Relaxed structures from a DFT study of Si on Ga's site near the interface of Si3N4 on the polar faces of GaN

They can include metastable forms and reference structures, such as a clean host or a free molecule. Learned potentials proposed many of the starting structures, and made any amorphous part.

A periodic cell (Ga74H21N146Si51, charge -1), relaxed in HSE06:
292
Lattice="11.4786 0 0 -0.4415 11.4701 0 -0.2932 -0.2245 23.9293" pbc="T T T"
H 7.246 10.293 0.021
N 10.168 1.228 0.429
N 0.037 6.633 0.527
N 9.184 4.408 0.675
N 6.988 1.967 0.811
N 3.836 2.715 0.832
N 0.76 3.567 0.826
N 6.131 4.978 0.766
N 2.166 8.857 0.84
N 10.54 9.636 0.785
N 4.301 11.088 0.774
N 1.687 0.435 0.873
N 3.06 5.781 0.878
N 8.303 7.36 0.922
N 5.263 8.075 0.904
N 7.417 10.401 1.008
Ga 8.739 2.496 1.253
Ga 10.137 7.838 1.348
Ga 9.234 10.975 1.32
Ga 0.398 1.683 1.365
Ga 5.688 3.17 1.417
Ga 2.578 4.086 1.447
Ga 10.95 4.878 1.418
Ga 4.753 6.26 1.429
Ga 1.781 7.029 1.371
Ga 0.838 10.181 1.4
Ga 6.532 0.271 1.453
Ga 3.377 0.905 1.463
Ga 7.851 5.563 1.458
Ga 3.917 9.339 1.497
Ga 6.999 8.615 1.567
N 8.791 2.508 3.27
N 10.976 4.826 3.349
N 10.107 7.845 3.311
N 9.221 10.942 3.3
N 6.531 0.196 3.404
N 3.476 0.961 3.423
N 0.359 1.752 3.355
N 5.64 3.26 3.386
N 2.567 4 3.389
N 7.877 5.55 3.379
N 4.805 6.311 3.409
N 1.699 7.08 3.368
N 3.909 9.369 3.416
N 0.816 10.118 3.371
N 6.997 8.612 3.47
Ga 1.679 0.446 3.989
Ga 10.087 1.242 3.994
Ga 7.011 1.995 3.965
Ga 3.885 2.749 4.029
Ga 0.817 3.515 4.001
Ga 9.214 4.264 3.986
Ga 6.111 5.029 4.026
Ga 3.018 5.785 3.98
Ga -0.057 6.601 4.016
Ga 8.353 7.337 4.021
Ga 2.125 8.857 4.028
Ga 10.526 9.646 3.983
Ga 7.458 10.429 4.015
Ga 5.225 8.086 4.065
Ga 4.346 11.161 4.062
N 6.983 1.996 5.942
N 9.247 4.268 5.943
N 10.53 9.646 5.944
N 1.691 0.447 5.964
N 10.108 1.243 5.963
N 3.792 2.85 6.035
N 0.967 3.55 6.018
N 6.125 5.032 5.969
N 2.99 5.647 6.011
N -0.062 6.578 5.965
N 8.341 7.342 5.963
N 5.206 8.079 6.002
N 2.14 8.843 5.979
N 7.45 10.415 5.97
N 4.332 11.181 6.009
Ga 6.559 0.211 6.613
Ga 3.426 0.968 6.638
Ga 0.398 1.721 6.64
Ga 8.758 2.494 6.594
Ga 5.668 3.262 6.609
Si 2.582 4.02 6.609
Ga 11 4.797 6.606
Ga 7.904 5.551 6.574
Ga 4.793 6.281 6.615
Ga 1.701 7.064 6.608
Ga 10.099 7.878 6.607
Ga 7 8.62 6.585
Ga 3.891 9.376 6.624
Ga 0.81 10.135 6.629
Ga 9.22 10.917 6.617
N 2.58 4.02 8.403
N 8.756 2.498 8.549
N 7.883 5.564 8.513
N 1.718 7.084 8.543
N 6.995 8.626 8.531
N 6.546 0.195 8.575
N 3.444 0.969 8.587
N 0.394 1.727 8.606
N 5.663 3.242 8.553
N 10.997 4.792 8.552
N 4.79 6.288 8.555
N 10.109 7.902 8.558
N 3.892 9.359 8.563
N 0.821 10.146 8.602
N 9.216 10.91 8.581
Ga 9.206 4.298 9.138
Ga 8.336 7.355 9.131
Ga 10.084 1.227 9.202
Ga 6.994 1.977 9.198
Ga 3.903 2.746 9.202
Ga 0.828 3.512 9.223
Ga 6.136 5.02 9.17
Ga 3.018 5.806 9.184
Ga -0.058 6.606 9.15
Ga 5.237 8.086 9.151
Ga 2.135 8.859 9.233
Ga 7.446 10.397 9.197
Ga 4.323 11.141 9.188
Ga 1.706 0.436 9.299
Ga 10.547 9.677 9.292
N 8.346 7.374 11.049
N 10.067 1.243 11.146
N 9.203 4.338 11.064
N 6.146 4.983 11.118
N 3.006 5.788 11.128
N -0.057 6.633 11.069
N 5.248 8.043 11.09
N 4.28 11.091 11.126
N 6.992 1.961 11.168
N 3.891 2.766 11.156
N 0.845 3.533 11.215
N 2.151 8.826 11.192
N 7.433 10.392 11.172
N 1.727 0.427 11.285
N 10.561 9.74 11.331
Ga 6.482 0.153 11.724
Ga 8.775 2.561 11.706
Ga 10.966 4.865 11.651
Ga 7.876 5.621 11.723
Ga 4.799 6.246 11.705
Ga 10.093 7.899 11.738
Ga 7.002 8.585 11.713
Ga 0.358 1.716 11.842
Ga 5.667 3.219 11.774
Ga 1.677 7.047 11.818
Ga 3.934 9.278 11.758
Ga 3.5 0.968 11.859
Ga 2.605 4.051 11.925
Ga 9.136 10.995 11.871
Ga 0.93 10.1 12.018
H 0.218 1.573 13.391
H 3.821 1.158 13.456
N 6.104 -0.004 13.557
N 8.941 2.947 13.562
N 10.799 5.189 13.591
N 8.085 5.767 13.643
N 5.007 6.09 13.605
N 9.995 7.805 13.638
N 6.981 8.265 13.605
N 1.401 7.123 13.746
N 2.946 4.27 13.804
N 4.06 8.665 13.757
N 5.57 3.129 13.872
N 9.014 0.007 13.968
H -0.014 4.527 14.013
N 1.578 9.806 13.977
H 6.54 3.374 14.094
Si 9.156 4.566 14.084
H 4.268 9.6 14.137
Si 8.4 7.407 14.156
Si 5.494 7.595 14.199
Si -0.219 6.827 14.266
Si 4.551 4.636 14.359
H 0.452 2.656 14.464
Si 2.385 8.328 14.49
H 9.312 10.977 14.506
Si 5.574 1.326 14.568
Si 6.951 11.187 14.636
Si 8.825 1.715 14.727
N 0.556 3.392 15.167
N 7.237 1.379 15.29
Si 2.177 3.904 15.275
Si 0.903 10.59 15.262
N 1.522 0.799 15.509
N 10.679 10.64 15.681
N 3.367 2.733 15.849
N 9.208 4.321 15.751
N 4.648 0.452 15.908
N 10.098 1.833 15.917
N 5.694 7.637 15.911
N 8.468 7.853 15.863
N 6.582 10.169 15.933
N -0.391 6.778 16.017
N 4.7 4.824 16.09
Si 10.615 3.454 16.176
N 2.805 8.03 16.181
Si -0.099 0.799 16.279
Si 3.02 1.171 16.283
H 9.054 5.11 16.362
N 1.949 5.247 16.408
Si 7.035 8.583 16.439
Si 9.807 7.578 16.899
Si 4.379 7.921 16.906
N 1.294 10.028 16.904
Si 5.267 10.861 16.92
Si 4.532 3.333 16.982
H 6.401 2.034 17.052
Si 3.445 5.388 17.206
Si 0.491 5.744 17.156
Si -0.359 10.196 17.301
N 4.247 9.569 17.528
N 11.068 4.21 17.615
Si 2.513 9.156 17.601
N 5.685 2.344 17.714
H 6.815 6.047 17.841
N 2.586 1.353 17.926
N 10.307 8.909 17.937
N -0.142 0.312 18
N 9.403 6.429 18.093
N 4.066 6.69 18.104
N 6.844 0.116 18.174
N 3.501 3.997 18.203
N 7.085 8.764 18.153
H 2.038 0.615 18.339
N 0.606 6.742 18.585
H 8.745 2.141 18.656
Si 7.932 5.99 18.799
Si 2.678 2.724 18.939
Si 7.367 10.358 18.876
Si 5.902 1.275 19.15
N 9.65 2.206 19.111
Si 10.063 3.888 19.051
N 8.357 4.425 19.34
N 2.113 8.84 19.332
Si 10.367 0.684 19.415
Si 10.572 6.511 19.378
N 8.979 10.671 19.49
Si 10.108 9.296 19.635
Si 6.504 8.122 19.718
Si 4.28 6.272 19.823
N 4.98 -0.071 19.949
Si 1.607 7.259 19.933
N 1.305 3.029 19.962
N 3.822 2.286 20.117
N 10.934 4.974 20.074
N 5.428 4.899 20.173
N 7.5 6.857 20.247
N 2.568 5.855 20.267
N 9.897 7.773 20.315
N 4.898 7.92 20.268
N 6.64 9.751 20.313
N 6.399 2.478 20.359
Si 7.112 4.044 20.438
N 2.143 0.316 20.499
Si 1.128 4.653 20.611
N -0.024 9.889 20.579
Si 1.722 10.059 20.57
Si 3.776 0.724 20.798
Si 4.898 3.36 20.756
Si 4.785 9.739 20.798
Si 1.133 1.598 21.046
N 10.994 0.934 21.122
H -0.38 10.704 21.092
N 0.699 7.355 21.535
Si 8.694 7.37 21.469
H 0.155 8.215 21.489
N 3.143 9.887 21.661
Si 7.263 10.094 21.912
N 8.371 0.279 22.139
N 7.363 4.3 22.172
N 0.776 4.824 22.316
N 8.199 8.742 22.312
N 4.518 3.628 22.411
N 9.547 6.024 22.352
N 5.53 10.147 22.394
H 7.57 0.828 22.469
N 4.076 0.934 22.471
Si 9.815 1.25 22.503
N 1.676 2.298 22.53
N 10.122 3.03 22.512
H 5.488 6.107 22.564
Si -0.164 6.232 22.64
Si 8.971 4.393 22.835
Si 5.786 4.712 22.947
Si 3.427 2.4 23.042
Si 0.375 3.346 23.036
Si 4.053 10.825 22.957
H 1.926 8.631 23.75
H 10.186 9.4 23.696
H 7.955 7.293 23.843
H 5.008 7.895 23.815

A periodic cell (Ga74H21N146Si51, net moment 1 μB), relaxed in HSE06:
292
Lattice="11.4786 0 0 -0.4415 11.4701 0 -0.2932 -0.2245 23.9293" pbc="T T T"
H 7.244 10.297 0.022
N 10.164 1.232 0.439
N 0.034 6.63 0.535
N 9.185 4.407 0.681
N 6.989 1.969 0.821
N 3.837 2.714 0.834
N 0.76 3.567 0.829
N 6.13 4.98 0.767
N 2.165 8.857 0.842
N 10.538 9.637 0.787
N 4.301 11.09 0.776
N 1.685 0.436 0.882
N 3.058 5.781 0.887
N 8.303 7.359 0.925
N 5.263 8.077 0.906
N 7.416 10.403 1.009
Ga 8.739 2.499 1.25
Ga 10.135 7.839 1.345
Ga 9.231 10.975 1.317
Ga 6.529 0.271 1.449
Ga 0.398 1.686 1.364
Ga 5.686 3.173 1.413
Ga 2.579 4.084 1.443
Ga 10.952 4.877 1.416
Ga 4.754 6.261 1.424
Ga 1.779 7.03 1.369
Ga 0.837 10.181 1.396
Ga 3.379 0.906 1.459
Ga 7.849 5.563 1.454
Ga 3.916 9.341 1.495
Ga 6.999 8.616 1.564
N 8.792 2.507 3.272
N 10.976 4.826 3.348
N 10.106 7.845 3.31
N 9.22 10.942 3.3
N 6.531 0.196 3.403
N 3.476 0.961 3.423
N 0.357 1.754 3.357
N 5.64 3.262 3.386
N 2.567 4 3.389
N 7.877 5.549 3.378
N 4.806 6.312 3.407
N 1.698 7.08 3.37
N 3.908 9.369 3.416
N 0.815 10.118 3.371
N 6.998 8.612 3.469
Ga 1.679 0.447 3.982
Ga 10.087 1.242 3.992
Ga 7.009 1.996 3.956
Ga 3.885 2.749 4.024
Ga 0.818 3.516 3.995
Ga 9.214 4.265 3.981
Ga 6.109 5.03 4.021
Ga 3.018 5.785 3.971
Ga -0.057 6.603 4.015
Ga 8.351 7.336 4.017
Ga 2.124 8.858 4.024
Ga 10.526 9.646 3.978
Ga 7.456 10.429 4.01
Ga 5.225 8.086 4.06
Ga 4.345 11.161 4.058
N 6.981 1.997 5.934
N 9.245 4.268 5.937
N 10.527 9.646 5.939
N 1.688 0.447 5.959
N 10.106 1.243 5.961
N 3.79 2.85 6.03
N 0.963 3.551 6.012
N 6.124 5.032 5.964
N 2.987 5.648 6.005
N -0.065 6.579 5.962
N 8.341 7.342 5.959
N 5.205 8.079 5.997
N 2.137 8.843 5.975
N 7.449 10.416 5.964
N 4.33 11.181 6.005
Ga 6.557 0.211 6.607
Ga 3.424 0.968 6.632
Ga 0.396 1.721 6.634
Ga 8.756 2.494 6.589
Ga 5.667 3.262 6.602
Si 2.579 4.02 6.602
Ga 10.998 4.798 6.601
Ga 7.902 5.551 6.568
Ga 4.791 6.28 6.609
Ga 1.7 7.064 6.603
Ga 10.097 7.879 6.604
Ga 6.998 8.62 6.58
Ga 3.89 9.376 6.619
Ga 0.808 10.134 6.622
Ga 9.218 10.915 6.613
N 2.578 4.019 8.394
N 8.754 2.497 8.541
N 5.662 3.24 8.543
N 10.995 4.791 8.544
N 7.882 5.563 8.504
N 4.788 6.286 8.547
N 1.716 7.083 8.536
N 6.993 8.625 8.524
N 6.545 0.194 8.566
N 3.442 0.967 8.577
N 0.391 1.727 8.596
N 10.107 7.902 8.553
N 3.89 9.357 8.556
N 0.817 10.143 8.592
N 9.214 10.909 8.574
Ga 9.204 4.297 9.133
Ga -0.06 6.605 9.146
Ga 8.333 7.354 9.126
Ga 5.234 8.085 9.146
Ga 10.081 1.226 9.197
Ga 6.992 1.976 9.193
Ga 3.901 2.744 9.195
Ga 0.827 3.512 9.216
Ga 6.134 5.018 9.165
Ga 3.016 5.805 9.179
Ga 2.133 8.858 9.227
Ga 7.443 10.396 9.194
Ga 4.321 11.139 9.183
Ga 1.703 0.433 9.288
Ga 10.544 9.677 9.289
N 8.343 7.373 11.04
N 10.063 1.242 11.137
N 3.886 2.764 11.144
N 9.201 4.337 11.055
N 6.143 4.981 11.111
N 3.003 5.787 11.12
N -0.06 6.632 11.061
N 5.244 8.042 11.081
N 4.277 11.09 11.117
N 6.989 1.961 11.158
N 0.842 3.532 11.204
N 2.147 8.826 11.182
N 7.428 10.392 11.165
N 1.717 0.421 11.262
N 10.555 9.739 11.323
Ga 10.964 4.864 11.648
Ga 6.476 0.155 11.721
Ga 8.772 2.561 11.701
Ga 7.874 5.62 11.72
Ga 4.796 6.245 11.702
Ga 10.089 7.896 11.736
Ga 6.998 8.583 11.709
Ga 0.356 1.714 11.833
Ga 5.661 3.215 11.769
Ga 1.675 7.045 11.814
Ga 3.93 9.278 11.754
Ga 3.487 0.963 11.853
Ga 2.604 4.05 11.922
Ga 9.129 10.997 11.87
Ga 0.927 10.098 12.013
H 3.743 1.134 13.433
H 0.228 1.561 13.38
N 6.107 0.012 13.555
N 8.944 2.946 13.553
N 10.8 5.188 13.583
N 8.085 5.765 13.635
N 5.007 6.089 13.599
N 9.993 7.804 13.632
N 6.981 8.265 13.597
N 1.4 7.122 13.738
N 4.057 8.669 13.746
N 2.947 4.27 13.797
N 9.023 0 13.949
N 5.572 3.125 13.868
H -0.014 4.525 14.009
N 1.568 9.805 13.964
H 6.543 3.378 14.08
Si 9.157 4.565 14.079
H 4.263 9.601 14.133
Si 8.399 7.405 14.153
Si 5.492 7.596 14.195
Si -0.22 6.826 14.264
Si 4.55 4.637 14.358
H 0.457 2.655 14.464
Si 2.382 8.329 14.484
H 9.32 10.973 14.495
Si 5.607 1.336 14.588
Si 6.958 11.182 14.628
Si 8.839 1.714 14.719
N 0.558 3.395 15.162
N 7.258 1.376 15.293
Si 2.178 3.906 15.273
Si 0.9 10.591 15.257
N 1.526 0.798 15.508
N 9.211 4.32 15.745
N 10.677 10.643 15.678
N 3.37 2.737 15.845
N 4.659 0.462 15.904
N 10.107 1.834 15.909
N 5.692 7.64 15.905
N 8.467 7.85 15.858
N 6.586 10.169 15.927
N -0.391 6.778 16.012
N 4.7 4.826 16.088
Si 10.619 3.456 16.174
N 2.804 8.034 16.173
Si -0.094 0.8 16.281
Si 3.024 1.175 16.279
H 9.05 5.107 16.358
N 1.95 5.25 16.404
Si 7.035 8.582 16.437
Si 9.806 7.576 16.897
Si 4.377 7.923 16.901
N 1.29 10.023 16.896
Si 5.272 10.862 16.918
Si 4.533 3.335 16.983
H 6.411 2.043 17.064
Si 3.444 5.389 17.205
Si 0.492 5.745 17.154
Si -0.362 10.194 17.298
N 4.245 9.572 17.521
N 11.07 4.21 17.615
Si 2.512 9.158 17.597
N 5.686 2.349 17.718
H 6.813 6.046 17.843
N 2.59 1.354 17.923
N 10.303 8.908 17.934
N -0.141 0.31 18.001
N 9.402 6.427 18.09
N 4.065 6.693 18.101
N 6.844 0.116 18.173
N 3.5 3.998 18.203
N 7.083 8.764 18.151
H 2.043 0.614 18.334
N 0.605 6.744 18.585
H 8.739 2.142 18.678
Si 7.932 5.989 18.799
Si 2.678 2.724 18.939
Si 7.368 10.357 18.875
N 9.653 2.206 19.116
Si 10.065 3.888 19.052
Si 5.902 1.274 19.151
N 8.359 4.424 19.342
N 2.113 8.841 19.331
Si 10.367 0.682 19.415
Si 10.57 6.51 19.375
N 8.979 10.67 19.492
Si 10.109 9.294 19.634
Si 6.504 8.121 19.716
Si 4.279 6.273 19.822
Si 1.606 7.261 19.933
N 4.981 -0.073 19.951
N 1.307 3.027 19.966
N 3.823 2.285 20.117
N 10.935 4.975 20.075
N 5.428 4.899 20.177
N 7.5 6.856 20.248
N 2.566 5.857 20.267
N 9.897 7.772 20.316
N 4.897 7.921 20.267
N 6.642 9.75 20.314
N 6.401 2.477 20.363
Si 7.112 4.044 20.438
N 2.143 0.315 20.5
Si 1.13 4.655 20.61
N -0.024 9.887 20.58
Si 1.721 10.059 20.57
Si 3.776 0.724 20.798
Si 4.899 3.359 20.756
Si 4.785 9.736 20.798
Si 1.134 1.597 21.048
N 10.994 0.932 21.13
H -0.381 10.7 21.095
N 0.698 7.358 21.543
Si 8.694 7.37 21.467
H 0.153 8.217 21.494
N 3.142 9.884 21.663
Si 7.264 10.089 21.912
N 8.372 0.275 22.146
N 7.364 4.3 22.175
N 0.776 4.824 22.319
N 8.2 8.739 22.319
N 4.518 3.626 22.413
N 9.547 6.023 22.358
N 5.532 10.143 22.398
H 7.569 0.822 22.471
N 4.074 0.932 22.473
Si 9.812 1.251 22.5
N 1.675 2.296 22.535
N 10.121 3.029 22.519
H 5.486 6.11 22.566
Si -0.165 6.231 22.639
Si 8.971 4.394 22.835
Si 5.786 4.714 22.942
Si 3.427 2.399 23.041
Si 0.376 3.347 23.035
Si 4.053 10.823 22.953
H 10.178 9.399 23.697
H 7.957 7.295 23.846
H 5.009 7.901 23.818
H 1.926 8.63 23.751
